Relaxed surfaces of Li3DyAs2 (P-3m1)

Miller indices refer to the conventional cell with roughly a = 4.2 Å, c = 6.8 Å. A slab's termination, or an adsorbate's site, needn't be the most stable one. Unless it was free, the lattice is the bulk crystal's, which may come from another functional.

A (0001) slab (8 As, 4 Dy and 12 Li atoms), relaxed in r2SCAN:
24
Lattice="4.2149 0 0 0 7.3004 0 0 0 28.878" pbc="T T F"
Li 0 7.29 8.095
Li 0 2.614 8.602
Li 2.107 5.935 8.84
As 2.107 1.16 9.219
As 0 4.928 9.438
Dy 2.107 3.63 11.001
Dy 0 0.003 11.114
As 0 2.433 12.731
As 2.107 6.086 12.769
Li 0 4.862 13.415
Li 2.107 1.221 13.466
Li 2.107 3.688 14.405
Li 0 7.263 14.473
Li 0 2.429 15.412
Li 2.107 6.088 15.463
As 2.107 1.217 16.147
As 0 4.864 16.109
Dy 2.107 3.647 17.764
Dy 0 0.02 17.877
As 2.107 6.023 19.44
As 0 2.49 19.659
Li 0 5.015 20.038
Li 2.107 1.036 20.276
Li 2.107 3.661 20.783

A (0001) slab (4 As, 2 Dy and 6 Li atoms), relaxed in r2SCAN with the first 5 atoms held:
12
Lattice="4.2149 0 0 -2.1075 3.6502 0 0 0 27.8831" pbc="T T F"
As 0 2.433 12.751
Li 2.107 1.217 13.444
Li 0 0 14.439
Li 0 2.433 15.434
As 2.107 1.217 16.127
Li 0 0 7.991
Li 0 2.433 9.123
As 2.107 1.217 9.178
Dy 0 0 11.152
Dy 0 0 17.929
As 0 2.433 19.431
Li 2.107 1.217 20.308

A (01-11) slab (20 As, 10 Dy and 30 Li atoms), relaxed in r2SCAN:
60
Lattice="7.974 0 0 2.2279 8.1301 0 0 0 31.4042" pbc="T T F"
Li 7.967 0.004 8.093
Li 2.036 1.787 8.229
Li 3.062 5.552 8.213
As 4.762 7.425 8.925
As 3.792 3.339 9.053
Dy 6.211 4.852 9.432
Dy 5.06 0.793 9.496
As 7.622 2.221 9.477
As 8.758 6.398 9.476
Li 1.379 3.992 9.975
Li 2.514 8.05 10.401
Li 2.183 1.658 10.826
Li 3.284 5.586 10.793
Li 4.178 3.23 11.528
Li 5.222 7.304 11.476
As 5.898 4.952 12.241
As 4.757 0.868 12.277
Dy 7.359 2.364 12.483
Dy 8.463 6.411 12.477
As 1.894 3.851 12.703
As 3.017 7.915 12.805
Li 2.486 1.515 13.495
Li 3.602 5.557 13.478
Li 4.473 3.135 14.118
Li 5.566 7.225 14.093
Li 5.31 0.722 14.708
Li 6.418 4.805 14.707
As 7.002 2.45 15.426
As 8.12 6.517 15.44
Dy 1.583 3.94 15.687
Dy 2.697 7.998 15.717
As 3.023 1.358 15.978
As 4.134 5.421 15.964
Li 4.716 3.086 16.697
Li 5.836 7.133 16.698
Li 5.553 0.673 17.286
Li 6.688 4.714 17.311
Li 7.539 2.293 17.909
Li 8.651 6.382 17.926
As 1.263 4.024 18.599
As 2.386 8.087 18.701
Dy 2.667 1.445 18.922
Dy 3.791 5.527 18.927
As 5.269 2.94 19.128
As 6.356 6.987 19.163
Li 5.848 0.579 19.876
Li 7.031 4.634 19.928
Li 7.843 2.15 20.579
Li 8.969 6.352 20.612
Li 1.766 3.889 21.004
Li 2.9 7.946 21.43
As 2.403 1.587 21.927
Dy 4.965 3.015 21.908
As 3.496 5.54 21.928
Dy 6.043 7.086 21.972
As 6.234 0.469 22.351
As 7.491 4.513 22.48
Li 7.989 2.021 23.175
Li 9.191 6.386 23.192
Li 2.059 3.804 23.311

A (01-12) slab (10 As, 5 Dy and 15 Li atoms), relaxed in r2SCAN:
30
Lattice="4.2149 0 0 0 9.9557 0 0 0 26.1009" pbc="T T F"
As 2.107 4.306 7.772
Li 0 5.496 7.9
Li 0 9.007 8.093
Dy 0 2.392 8.251
Li 2.107 7.118 8.35
As 2.107 0.299 8.465
As 0 7.048 10.032
Li 2.107 8.445 10.451
Li 0 9.947 10.509
Dy 2.107 4.955 10.575
Li 2.107 1.546 10.692
As 0 2.92 11.048
As 2.107 9.673 12.655
Li 0 1.085 12.935
Li 2.107 2.677 13.05
Dy 0 7.655 13.05
Li 0 4.269 13.166
As 2.107 5.636 13.446
As 0 2.434 15.053
Li 2.107 3.808 15.409
Dy 2.107 0.398 15.526
Li 0 5.362 15.592
Li 2.107 6.864 15.65
As 0 8.261 16.069
As 2.107 5.055 17.636
Li 2.107 8.191 17.751
Dy 0 2.961 17.85
Li 0 6.302 18.008
Li 0 9.813 18.201
As 2.107 1.047 18.329

A (01-13) slab (24 As, 12 Dy and 36 Li atoms), relaxed in r2SCAN:
72
Lattice="8.4298 0 0 -2.1075 12.8739 0 0 0 26.8556" pbc="T T F"
Li 0.152 11.224 7.771
Li 4.062 11.225 7.774
As 6.321 9.979 7.912
As 2.107 9.76 7.972
Li 6.322 12.652 8.042
Dy -0.029 8.136 8.747
Dy 4.243 8.135 8.745
Li -0.005 4.82 9.25
Li 4.218 4.806 9.255
As 2.107 6.054 9.377
As 6.322 6.083 9.376
As 2.06 0.194 9.698
As 6.37 0.196 9.707
Li 4.213 1.333 9.775
Li 2.077 3.038 9.842
Li 6.352 3.008 9.859
Li 0.002 1.332 10.182
Dy 2.107 11.096 10.463
Dy 6.322 11.046 10.586
Li 2.105 7.78 11.258
Li 6.325 7.754 11.333
Li 0.03 6.222 11.426
Li 4.186 6.241 11.414
As 0.002 9.175 11.405
As 4.213 9.172 11.404
As 4.221 3.228 11.552
As -0.007 3.276 11.627
Li 2.118 4.704 11.672
Li 6.312 4.733 11.662
Dy 2.134 1.287 12.511
Dy 6.299 1.291 12.526
Li -0.001 10.889 13.237
Li 4.216 10.888 13.234
As 2.11 12.281 13.254
As 6.321 12.292 13.286
Li 2.108 9.328 13.373
Li 6.321 9.302 13.482
As 2.109 6.337 13.569
As 6.32 6.349 13.602
Li 0.001 7.741 13.618
Li 4.213 7.741 13.621
Dy -0.026 4.469 14.345
Dy 4.238 4.465 14.33
Li 4.225 1.022 15.193
Li -0.011 1.051 15.184
As 2.114 2.48 15.229
As 6.316 2.528 15.304
Li -0.03 12.408 15.43
Li 4.244 12.388 15.442
As -0.002 9.454 15.45
As 4.217 9.457 15.452
Li 2.105 10.876 15.523
Li 6.325 10.849 15.598
Dy 2.108 7.583 16.27
Dy 6.323 7.534 16.393
Li 2.106 4.424 16.673
Li 0.031 2.718 17.014
Li 4.185 2.748 16.996
Li 6.324 4.423 17.081
As 4.167 5.56 17.148
As 0.048 5.561 17.158
As 2.108 12.546 17.479
As 6.323 12.576 17.478
Li 2.112 0.936 17.606
Li 6.319 0.949 17.6
Dy 0.029 10.493 18.108
Dy 4.187 10.494 18.111
Li 2.108 5.977 18.814
As 2.108 8.651 18.943
As 6.322 8.869 18.883
Li -0.152 7.405 19.085
Li 4.367 7.405 19.081
